Relaxed structures from a DFT study of the reaction GeH2* → Ge* + H2(g) (elimination from an adsorbed fragment; the group's H leaves with one of its own H atoms) bridging neighbouring atoms of two dimers in one row (Ge and Ge) on otherwise clean Ge(001)-2×1

They can include metastable forms and reference structures, such as a clean host or a free molecule. Learned potentials proposed many of the starting structures, and made any amorphous part.

A slab (Ge113H34), relaxed in r2SCAN+rVV10 with the first 64 atoms held:
147
Lattice="16.001 0 0 0 16.001 0 0 0 25" pbc="T T F"
H 2 0.829 6
H 6 0.829 6
H 10.001 0.829 6
H 14.001 0.829 6
H 2 3.171 6
H 6 3.171 6
H 10.001 3.171 6
H 14.001 3.171 6
H 2 4.829 6
H 6 4.829 6
H 10.001 4.829 6
H 14.001 4.829 6
H 2 7.171 6
H 6 7.171 6
H 10.001 7.171 6
H 14.001 7.171 6
H 2 8.83 6
H 6 8.83 6
H 10.001 8.83 6
H 14.001 8.83 6
H 2 11.172 6
H 6 11.172 6
H 10.001 11.172 6
H 14.001 11.172 6
H 2 12.83 6
H 6 12.83 6
H 10.001 12.83 6
H 14.001 12.83 6
H 2 15.172 6
H 6 15.172 6
H 10.001 15.172 6
H 14.001 15.172 6
Ge 2 2 7
Ge 6 2 7
Ge 10.001 2 7
Ge 14.001 2 7
Ge 2 6 7
Ge 6 6 7
Ge 10.001 6 7
Ge 14.001 6 7
Ge 2 10.001 7
Ge 6 10.001 7
Ge 10.001 10.001 7
Ge 14.001 10.001 7
Ge 2 14.001 7
Ge 6 14.001 7
Ge 10.001 14.001 7
Ge 14.001 14.001 7
Ge 0 2 8.414
Ge 4 2 8.414
Ge 8.001 2 8.414
Ge 12.001 2 8.414
Ge 0 6 8.414
Ge 4 6 8.414
Ge 8.001 6 8.414
Ge 12.001 6 8.414
Ge 0 10.001 8.414
Ge 4 10.001 8.414
Ge 8.001 10.001 8.414
Ge 12.001 10.001 8.414
Ge 0 14.001 8.414
Ge 4 14.001 8.414
Ge 8.001 14.001 8.414
Ge 12.001 14.001 8.414
Ge 15.942 0.001 9.819
Ge 4.064 4.004 9.832
Ge 7.988 4.001 9.837
Ge 12.032 4.009 9.849
Ge 15.969 4.003 9.833
Ge 4.008 7.991 9.816
Ge 7.956 8.003 9.822
Ge 12.042 7.985 9.809
Ge 15.947 7.996 9.818
Ge 4.054 12.009 9.813
Ge 7.975 12.004 9.812
Ge 12.073 12.015 9.802
Ge 15.992 12.002 9.822
Ge 4.025 15.999 9.834
Ge 7.945 15.995 9.836
Ge 12.004 15.994 9.833
Ge 1.97 0.003 11.142
Ge 2.024 4.003 11.142
Ge 10.009 7.944 11.119
Ge 1.97 7.997 11.146
Ge 2.033 11.999 11.146
Ge 10.037 12.032 11.093
Ge 10.002 4.033 11.211
Ge 9.969 15.981 11.187
Ge 13.972 0.015 11.319
Ge 6.036 4.007 11.347
Ge 14.006 4.023 11.349
Ge 5.968 7.976 11.3
Ge 13.992 7.974 11.322
Ge 6.012 12.022 11.311
Ge 14.026 11.992 11.314
Ge 5.984 15.997 11.355
Ge 10.094 10.006 12.374
Ge 1.992 2.002 12.531
Ge 1.985 5.998 12.54
Ge 2.019 9.998 12.536
Ge 1.988 14.003 12.528
Ge 9.984 1.994 12.559
Ge 9.989 6.035 12.637
Ge 9.905 13.951 12.582
Ge 5.961 9.99 12.7
Ge 5.998 2.005 12.811
Ge 13.996 2.006 12.792
Ge 6.006 6.015 12.819
Ge 13.936 6.007 12.841
Ge 14.028 9.99 12.756
Ge 6 13.993 12.83
Ge 14.027 14 12.754
Ge 8.15 9.99 13.765
Ge 0.081 1.881 14.126
Ge 3.9 2.135 14.133
Ge 11.915 2.164 14.146
Ge 3.903 5.872 14.127
Ge 0.06 6.14 14.126
Ge 11.947 9.762 14.061
Ge 0.096 9.864 14.117
Ge 3.934 10.125 14.132
Ge 3.893 13.874 14.127
Ge 11.938 14.001 14.099
Ge 0.084 14.131 14.132
Ge 8.086 1.895 14.159
Ge 11.849 6.065 14.213
Ge 8.062 14.058 14.245
Ge 8.045 6.165 14.272
Ge 2.995 0.004 14.916
Ge 10.923 0.07 14.933
Ge 0.971 4.017 14.915
Ge 3.014 8.001 14.918
Ge 11.061 11.872 14.876
Ge 0.981 11.994 14.909
Ge 9.035 4.025 14.97
Ge 8.599 11.827 15.325
Ge 8.91 8.287 15.37
Ge 0.603 0.009 15.742
Ge 3.361 4.006 15.745
Ge 11.408 4.065 15.71
Ge 0.62 8.003 15.742
Ge 3.374 12.001 15.739
Ge 8.571 0.004 15.783
Ge 11.445 8.016 15.78
Ge 8.041 10.003 16.997
H 6.502 10.051 17.044
H 8.558 10.131 18.441

A slab (Ge113H32), relaxed in r2SCAN+rVV10 with the first 64 atoms held:
145
Lattice="16.001 0 0 0 16.001 0 0 0 25" pbc="T T F"
H 2 0.829 6
H 6 0.829 6
H 10.001 0.829 6
H 14.001 0.829 6
H 2 3.171 6
H 6 3.171 6
H 10.001 3.171 6
H 14.001 3.171 6
H 2 4.829 6
H 6 4.829 6
H 10.001 4.829 6
H 14.001 4.829 6
H 2 7.171 6
H 6 7.171 6
H 10.001 7.171 6
H 14.001 7.171 6
H 2 8.83 6
H 6 8.83 6
H 10.001 8.83 6
H 14.001 8.83 6
H 2 11.172 6
H 6 11.172 6
H 10.001 11.172 6
H 14.001 11.172 6
H 2 12.83 6
H 6 12.83 6
H 10.001 12.83 6
H 14.001 12.83 6
H 2 15.172 6
H 6 15.172 6
H 10.001 15.172 6
H 14.001 15.172 6
Ge 2 2 7
Ge 6 2 7
Ge 10.001 2 7
Ge 14.001 2 7
Ge 2 6 7
Ge 6 6 7
Ge 10.001 6 7
Ge 14.001 6 7
Ge 2 10.001 7
Ge 6 10.001 7
Ge 10.001 10.001 7
Ge 14.001 10.001 7
Ge 2 14.001 7
Ge 6 14.001 7
Ge 10.001 14.001 7
Ge 14.001 14.001 7
Ge 0 2 8.414
Ge 4 2 8.414
Ge 8.001 2 8.414
Ge 12.001 2 8.414
Ge 0 6 8.414
Ge 4 6 8.414
Ge 8.001 6 8.414
Ge 12.001 6 8.414
Ge 0 10.001 8.414
Ge 4 10.001 8.414
Ge 8.001 10.001 8.414
Ge 12.001 10.001 8.414
Ge 0 14.001 8.414
Ge 4 14.001 8.414
Ge 8.001 14.001 8.414
Ge 12.001 14.001 8.414
Ge 15.947 0.002 9.818
Ge 4.07 4.005 9.83
Ge 7.995 4 9.834
Ge 12.046 4.005 9.843
Ge 15.98 4.001 9.831
Ge 4.003 7.992 9.813
Ge 7.958 8.004 9.823
Ge 12.03 7.995 9.824
Ge 15.945 7.996 9.817
Ge 4.035 12.012 9.803
Ge 7.974 12.001 9.814
Ge 12.05 12.004 9.82
Ge 15.982 12.001 9.821
Ge 4.027 15.999 9.832
Ge 7.949 15.995 9.834
Ge 12.013 15.995 9.829
Ge 1.975 0.004 11.143
Ge 2.033 4.002 11.143
Ge 1.969 7.998 11.146
Ge 2.021 12.003 11.143
Ge 10.013 11.99 11.139
Ge 10.018 4.016 11.194
Ge 9.993 7.947 11.152
Ge 9.978 15.975 11.175
Ge 13.981 0.014 11.318
Ge 6.044 4.015 11.344
Ge 14.021 4.013 11.343
Ge 5.967 7.98 11.289
Ge 13.993 7.975 11.323
Ge 5.995 12.041 11.281
Ge 14.019 11.992 11.316
Ge 5.987 0.002 11.35
Ge 2.002 2.002 12.532
Ge 9.992 1.984 12.549
Ge 2.004 5.998 12.539
Ge 2.02 10.003 12.53
Ge 10.09 9.976 12.495
Ge 1.994 14.004 12.53
Ge 10.03 6.005 12.619
Ge 9.915 13.952 12.567
Ge 5.933 10.015 12.654
Ge 6.005 2.013 12.803
Ge 14.004 2.001 12.794
Ge 6.022 6.026 12.814
Ge 13.967 5.997 12.827
Ge 14.038 9.99 12.759
Ge 6 13.997 12.815
Ge 14.033 14.004 12.754
Ge 8.059 10.054 13.844
Ge 0.093 1.88 14.129
Ge 8.092 1.903 14.146
Ge 3.913 2.136 14.131
Ge 11.918 2.153 14.141
Ge 3.923 5.875 14.128
Ge 0.081 6.139 14.125
Ge 11.981 9.766 14.112
Ge 0.106 9.868 14.117
Ge 3.94 10.133 14.122
Ge 3.902 13.873 14.124
Ge 11.94 14.002 14.089
Ge 0.09 14.134 14.134
Ge 11.893 6.033 14.197
Ge 8.086 6.172 14.231
Ge 8.068 14.053 14.21
Ge 3.015 0.005 14.919
Ge 10.913 0.064 14.93
Ge 0.988 4.015 14.915
Ge 3.034 8.006 14.912
Ge 11.051 11.88 14.891
Ge 0.992 11.998 14.91
Ge 9.047 4.031 14.954
Ge 8.988 8.194 15.439
Ge 8.626 11.929 15.468
Ge 0.622 0.009 15.744
Ge 3.38 4.007 15.744
Ge 11.422 4.051 15.704
Ge 0.639 8.005 15.739
Ge 3.39 11.999 15.739
Ge 8.546 -0.001 15.758
Ge 11.522 7.966 15.771
Ge 7.361 9.86 16.306
